Relaxed structures from a DFT study of an N dangling bond (backed by two Si) near the interface of nitrided SiO2 on Si0.75Ge0.25(110) strained to Si

They can include metastable forms and reference structures, such as a clean host or a free molecule. Learned potentials proposed many of the starting structures, and made any amorphous part.

A reaction's end (Ge24H5N8O68Si131, charge +1), relaxed in r2SCAN:
236
Lattice="10.8886 0 0 0 11.5491 0 -0.7137 -0.4219 31.6983" pbc="T T T"
O 5.329 3.289 0.01
Si 1.336 7.78 0.504
Si 2.539 5.659 0.686
Si 7.804 1.744 0.874
Si 7.874 5.464 0.855
Si 6.653 7.478 0.856
Si 2.817 9.538 0.874
Si 6.561 11.329 0.915
Si 7.95 9.425 0.982
Si 1.203 11.307 1.011
Si 2.239 1.878 1.132
Si 1.039 3.904 1.107
Si 6.474 3.601 1.171
Ge 10.754 7.574 2.587
Si 9.324 1.765 2.729
Si 3.786 5.728 2.747
Si 9.23 5.674 2.787
Ge 5.311 7.54 2.846
Si 3.842 1.763 2.859
Si 10.556 3.768 2.944
Si 3.954 9.499 2.886
Si 9.309 9.483 2.877
Si 5.244 11.415 2.86
Si 10.687 11.379 2.903
Ge 5.125 3.771 3.049
Si 7.951 1.799 4.689
Si 2.49 5.672 4.718
Si 1.11 7.553 4.702
Ge 2.462 1.779 4.806
Si 1.135 3.758 4.779
Si 7.973 5.681 4.789
Ge 2.508 9.477 4.788
Ge 7.959 9.492 4.84
Si 1.093 11.394 4.843
Si 6.585 11.454 4.788
Si 6.633 3.746 4.876
Si 6.589 7.548 4.851
Ge 9.285 1.78 6.693
Si 3.878 5.652 6.661
Si 9.326 5.689 6.709
Si 10.681 7.594 6.686
Si 5.268 11.403 6.75
Ge 3.896 1.807 6.786
Si 5.272 3.756 6.774
Ge 10.702 3.751 6.756
Si 5.225 7.575 6.755
Si 3.888 9.498 6.757
Si 9.315 9.491 6.799
Si 10.664 11.392 6.765
Ge 2.52 5.659 8.642
Si 1.139 7.606 8.638
Si 2.519 1.819 8.744
Si 7.94 1.792 8.683
Si 1.157 3.708 8.721
Si 6.595 3.711 8.696
Ge 7.956 5.665 8.667
Si 6.57 7.604 8.697
Si 2.538 9.483 8.685
Si 7.96 9.5 8.724
Ge 1.15 11.423 8.714
Si 6.605 11.416 8.695
Si 9.306 1.792 10.615
Si -0.188 3.684 10.639
Ge 5.231 3.734 10.648
Si 3.884 5.692 10.6
Si -0.172 7.631 10.613
Si 5.238 7.593 10.635
Si 3.848 9.471 10.642
Si -0.222 -0.122 10.671
Ge 5.227 -0.132 10.671
Si 3.838 1.804 10.685
Ge 9.368 5.664 10.653
Si 9.32 9.511 10.653
Si 7.947 1.794 12.541
Ge 2.489 5.673 12.531
Si 1.172 -0.127 12.575
Si 2.527 1.784 12.643
Si 1.149 3.692 12.57
Si 6.6 3.694 12.591
Ge 7.94 5.665 12.634
Si 1.124 7.633 12.583
Si 6.555 7.601 12.581
Si 2.531 9.514 12.59
Ge 7.968 9.511 12.639
Si 6.587 -0.095 12.655
Ge -0.169 -0.148 14.547
Ge 9.29 1.804 14.508
Si -0.233 3.748 14.46
Si 5.236 3.671 14.486
Ge 3.932 5.658 14.494
Si -0.214 7.6 14.533
Si 5.263 7.646 14.528
Si 3.902 9.558 14.521
Si 5.293 -0.115 14.643
Si 3.868 1.767 14.611
Si 9.343 5.672 14.567
Si 9.32 9.496 14.624
Si 1.111 3.732 16.348
Si 6.543 3.699 16.401
Si 2.501 5.603 16.376
Ge 1.277 7.625 16.407
Si 6.67 7.67 16.417
Si 2.429 1.821 16.51
Ge 7.936 1.793 16.536
Ge 7.916 5.649 16.503
Si 2.589 9.599 16.459
Si 1.112 -0.127 16.559
Si 8.08 9.523 16.636
Si 6.591 -0.193 16.67
Si 3.928 5.654 18.185
Si 5.23 7.576 18.216
Si 5.22 3.732 18.304
Si -0.152 3.788 18.296
Si 9.439 5.713 18.32
Si 3.755 1.799 18.445
Si -0.009 7.522 18.374
Si -0.24 -0.06 18.537
Si 9.351 1.883 18.45
Si 3.81 9.394 18.463
Si 5.083 -0.094 18.557
Si 9.483 9.398 18.609
O 0.975 3.991 19.504
O 6.345 4.023 19.514
H 8.492 1.947 19.665
O 3.204 5.866 19.65
O 5.984 7.464 19.675
O 2.75 8.923 19.654
O 0.743 0.23 19.826
O 9.063 5.947 19.936
N 0.657 7.11 19.982
O 8.633 9.062 19.99
O 5.641 0.418 20.081
N 3.173 1.44 20.111
Si 1.86 8.086 20.747
Si 1.676 1.062 20.843
Si 4.632 1.307 21.045
Si 10.293 6.356 20.956
Si 1.068 3.927 21.128
Si 6.019 4.059 21.111
Si 3.458 5.699 21.244
O 4.982 2.858 21.338
Si 5.934 7.153 21.256
O 0.901 2.354 21.481
N 5.205 5.566 21.533
Si 8.558 8.479 21.509
O 1.12 9.257 21.605
O 2.53 4.432 21.657
N -0.203 4.896 21.805
O 7.436 7.341 21.751
O 7.363 3.595 21.912
N 2.831 7.179 21.91
O 9.851 7.587 21.929
O 2.027 0.136 22.108
O 5.151 8.32 22.078
O 8.318 9.777 22.422
O 4.687 0.67 22.526
O 8.258 0.928 22.541
Si 1.732 10.242 22.724
Si 7.828 2.453 22.994
Si 3.821 8.146 22.982
O 3.099 9.562 23.268
Si 10.034 4.517 23.365
Si 8.063 11.053 23.352
O 9.202 3.117 23.575
Si 5.535 0.791 23.897
O 6.499 2.14 23.939
O 9.017 5.675 23.86
O 0.689 10.445 23.91
O 6.556 11.076 23.965
O 0.505 4.481 24.269
O 4.252 7.58 24.448
O 9.076 10.902 24.599
O 6.781 6.877 24.73
O 4.445 0.723 25.111
Si -0.314 10.647 25.123
Si 8.19 6.186 25.157
Si 5.356 7.002 25.482
Si 0.96 5.213 25.623
O 0.831 6.848 25.587
O 4.858 5.536 25.906
O 9.082 7.327 25.878
O 0.085 0.421 25.98
O 2.42 4.654 26.064
H 7.907 5.068 26.066
O -0.175 9.335 26.075
Si -0.33 7.746 26.342
Si 4.173 -0.037 26.508
O 4.962 10.126 26.498
O -0.197 4.801 26.688
Si 3.864 4.703 26.825
O 5.555 7.752 26.925
O 2.639 11.135 26.939
O 4.679 3.312 27.065
Si -0.415 0.83 27.455
O 8.984 0.2 27.613
Si 5.63 9.199 27.627
O 4.8 0.822 27.728
O -0.405 2.413 27.708
O 7.154 9.701 27.837
O -0.216 7.464 27.938
Si -0.165 3.967 28.044
Si 4.886 2.307 28.314
O 3.61 5.332 28.31
Si 1.915 10.777 28.353
O 0.636 0.197 28.538
O 1.521 9.232 28.609
Si 8.211 10.682 28.55
O 1.281 4.188 28.736
O 9.619 4.551 29.07
O 4.822 9.262 29.07
Si 0.731 7.911 29.157
O 9.357 9.752 29.211
O 6.195 2.338 29.267
O 3.636 2.68 29.275
Si 2.349 5.26 29.323
O 1.815 6.759 29.466
O 2.97 11.1 29.569
O 7.423 -0.003 29.672
O 8.637 2.363 29.964
Si 7.282 1.523 30.198
Si 4.012 10.035 30.256
Si 9.153 3.819 30.429
H 1.372 1.93 30.533
H 2.615 0.917 30.686
N -0.085 8.045 30.683
Si 9.676 9.346 30.737
Si 3.354 3.1 30.792
N 2.696 4.665 30.916
N 2.193 1.756 31.124
O 8.091 4.754 31.203
O 3.126 9.087 31.241
O 4.951 10.945 31.206
O -0.456 3.476 31.35
H 5.018 7.124 31.383
O 8.289 8.918 31.419
O -0.578 10.668 31.457

A reaction's end (Ge24H5N8O68Si131, charge +1), relaxed in r2SCAN:
236
Lattice="10.8886 0 0 0 11.5491 0 -0.7137 -0.4219 31.6983" pbc="T T T"
N 3.78 2.304 0.145
Si 1.354 7.79 0.493
Si 2.548 5.642 0.664
Si 7.742 1.806 0.848
Si 7.998 5.573 0.925
Si 6.699 7.538 0.916
Si 2.833 9.558 0.864
Si 1.272 11.395 0.941
Si 6.516 11.392 0.905
Si 7.959 9.507 1.021
Si 2.47 1.918 1.052
Si 6.542 3.774 1.087
Si 1.068 3.867 1.082
Ge 10.827 7.64 2.604
Si 9.298 1.797 2.698
Si 3.787 5.724 2.732
Si 9.379 5.72 2.806
Ge 5.109 3.732 2.947
Ge 5.306 7.546 2.857
Si 3.948 9.521 2.896
Si 9.366 9.551 2.884
Si 5.208 11.452 2.877
Si 10.752 11.452 2.858
Si 3.754 1.768 2.997
Si 10.625 3.734 2.958
Si 7.953 1.818 4.676
Si 2.509 5.681 4.712
Si 8.012 5.682 4.747
Si 1.144 7.588 4.715
Si 1.148 3.769 4.819
Si 6.623 3.772 4.792
Si 6.624 7.575 4.835
Ge 2.527 9.51 4.807
Ge 7.989 9.523 4.832
Si 6.583 11.477 4.782
Si 1.094 11.433 4.852
Ge 2.477 1.79 4.961
Ge 9.282 1.798 6.685
Si 5.301 3.773 6.741
Si 3.894 5.671 6.651
Si 9.32 5.713 6.702
Si 5.258 7.583 6.746
Si 10.694 7.602 6.683
Ge 10.698 3.763 6.778
Si 3.911 9.522 6.763
Si 9.321 9.507 6.81
Si 5.295 11.416 6.767
Si 10.667 11.401 6.767
Ge 3.928 1.83 6.877
Ge 2.538 5.667 8.636
Si 1.145 7.619 8.639
Ge 1.16 -0.109 8.715
Si 7.956 1.801 8.687
Si 1.161 3.727 8.734
Si 6.605 3.729 8.677
Ge 7.968 5.675 8.67
Si 6.574 7.622 8.706
Si 2.555 9.486 8.688
Si 7.977 9.503 8.737
Si 6.62 11.429 8.71
Si 2.533 1.828 8.802
Si 9.315 1.801 10.62
Ge 5.244 3.735 10.641
Si 3.887 5.701 10.601
Si -0.156 7.63 10.622
Si 5.246 7.594 10.646
Si -0.206 -0.122 10.678
Ge 5.238 -0.132 10.685
Si 3.843 1.816 10.73
Si -0.176 3.687 10.656
Ge 9.373 5.674 10.658
Si 3.848 9.482 10.653
Si 9.33 9.517 10.667
Si 7.956 1.791 12.549
Ge 2.502 5.668 12.538
Si 1.174 -0.121 12.589
Si 1.152 3.696 12.587
Si 6.602 3.699 12.593
Ge 7.95 5.662 12.642
Si 1.131 7.634 12.594
Si 6.559 7.604 12.594
Si 2.537 9.511 12.605
Ge 7.977 9.507 12.65
Si 6.59 -0.092 12.67
Si 2.535 1.782 12.68
Ge 9.287 1.803 14.52
Si -0.229 3.74 14.477
Si 5.241 3.661 14.496
Ge 3.934 5.655 14.506
Si -0.205 7.589 14.545
Si 5.27 7.637 14.545
Si 3.906 9.555 14.532
Ge -0.167 -0.157 14.561
Si 3.869 1.763 14.64
Si 9.342 5.67 14.581
Si 9.321 9.491 14.636
Si 5.299 -0.122 14.659
Si 1.108 3.723 16.366
Si 6.542 3.69 16.412
Si 2.504 5.587 16.387
Ge 1.28 7.616 16.42
Si 6.67 7.661 16.437
Si 2.429 1.808 16.533
Ge 7.917 5.635 16.515
Si 2.59 9.588 16.466
Si 1.107 -0.135 16.573
Ge 7.939 1.78 16.551
Si 8.084 9.51 16.646
Si 6.589 -0.201 16.687
Si 3.924 5.638 18.201
Si 5.227 7.561 18.234
Si 5.225 3.715 18.32
Si -0.152 3.767 18.316
Si 9.437 5.696 18.331
Si -0.004 7.497 18.387
Si 3.744 1.789 18.468
Si 9.347 1.865 18.467
Si 3.802 9.38 18.471
Si -0.245 -0.082 18.553
Si 5.08 -0.108 18.574
Si 9.481 9.374 18.616
O 0.968 3.973 19.52
O 6.345 4.016 19.524
O 2.745 8.885 19.645
H 8.482 1.924 19.678
O 3.196 5.83 19.66
O 5.954 7.462 19.7
O 0.737 0.212 19.834
O 9.055 5.931 19.938
N 0.652 7.084 19.989
O 8.617 9.017 19.974
O 5.634 0.408 20.089
N 3.162 1.413 20.119
Si 1.857 8.062 20.756
Si 1.665 1.04 20.862
Si 10.282 6.336 20.971
Si 4.621 1.292 21.061
Si 6.012 4.042 21.126
Si 1.051 3.909 21.151
O 4.961 2.849 21.321
Si 3.447 5.674 21.261
Si 5.916 7.135 21.284
O 0.887 2.333 21.488
N 5.192 5.545 21.543
Si 8.538 8.457 21.508
O 1.117 9.243 21.588
O 2.516 4.41 21.671
O 7.428 7.309 21.748
N -0.226 4.873 21.812
O 7.345 3.564 21.923
N 2.824 7.157 21.914
O 9.84 7.578 21.926
O 2.017 0.11 22.119
O 5.139 8.296 22.11
O 8.272 9.77 22.379
O 4.665 0.66 22.533
O 8.239 0.905 22.55
Si 1.71 10.214 22.733
Si 7.809 2.425 23.017
Si 3.803 8.118 23.013
O 3.075 9.534 23.278
Si 8.027 11.023 23.349
Si 10.009 4.502 23.385
O 9.184 3.095 23.584
O 8.978 5.657 23.85
Si 5.504 0.766 23.919
O 6.475 2.113 23.949
O 0.637 10.399 23.885
O 6.52 11.047 23.95
O 0.483 4.482 24.269
O 4.219 7.539 24.468
O 9.033 10.826 24.584
O 6.742 6.842 24.723
O 4.404 0.688 25.11
Si -0.35 10.618 25.114
Si 8.16 6.172 25.158
Si 5.331 6.965 25.508
Si 0.932 5.195 25.643
O 0.789 6.83 25.605
O 0.026 0.433 25.904
O 4.845 5.5 25.934
O 9.047 7.33 25.851
O 2.4 4.653 26.049
H 7.897 5.056 26.073
O -0.195 9.321 26.079
Si -0.371 7.733 26.355
Si 4.122 -0.084 26.51
O 4.983 10.119 26.486
O -0.224 4.75 26.689
Si 3.828 4.677 26.848
O 5.546 7.737 26.927
O 2.599 11.016 26.889
O 4.594 3.264 27.074
Si -0.453 0.791 27.406
O 8.944 0.154 27.556
Si 5.612 9.187 27.635
O 4.673 0.793 27.739
O -0.46 2.367 27.703
O -0.294 7.442 27.947
O 7.134 9.682 27.874
Si -0.175 3.914 28.053
Si 4.796 2.272 28.344
O 3.572 5.326 28.315
Si 1.887 10.7 28.33
O 0.57 0.063 28.426
O 1.508 9.147 28.603
Si 8.208 10.665 28.552
O 1.28 4.119 28.705
O 9.629 4.56 29.07
O 4.787 9.245 29.056
O 6.192 2.253 29.171
Si 0.688 7.855 29.156
O 9.352 9.729 29.21
Si 2.322 5.185 29.344
O 3.628 2.69 29.363
O 1.721 6.67 29.472
O 2.919 11.06 29.534
O 7.498 0.006 29.701
O 8.582 2.45 30.014
Si 7.263 1.539 30.17
H 1.019 1.753 30.205
Si 3.986 10.059 30.231
H 0.303 1.633 30.353
Si 9.095 3.916 30.444
N -0.111 8.032 30.699
Si 9.681 9.361 30.74
Si 3.565 3.137 30.926
N 2.669 4.652 30.935
O 8.038 4.91 31.161
O 5.009 10.897 31.158
O 3.152 9.097 31.261
O 5.067 3.613 31.362
H 5.097 7.121 31.417
O -0.536 10.676 31.434
O -0.601 3.642 31.477
O 8.291 8.99 31.455
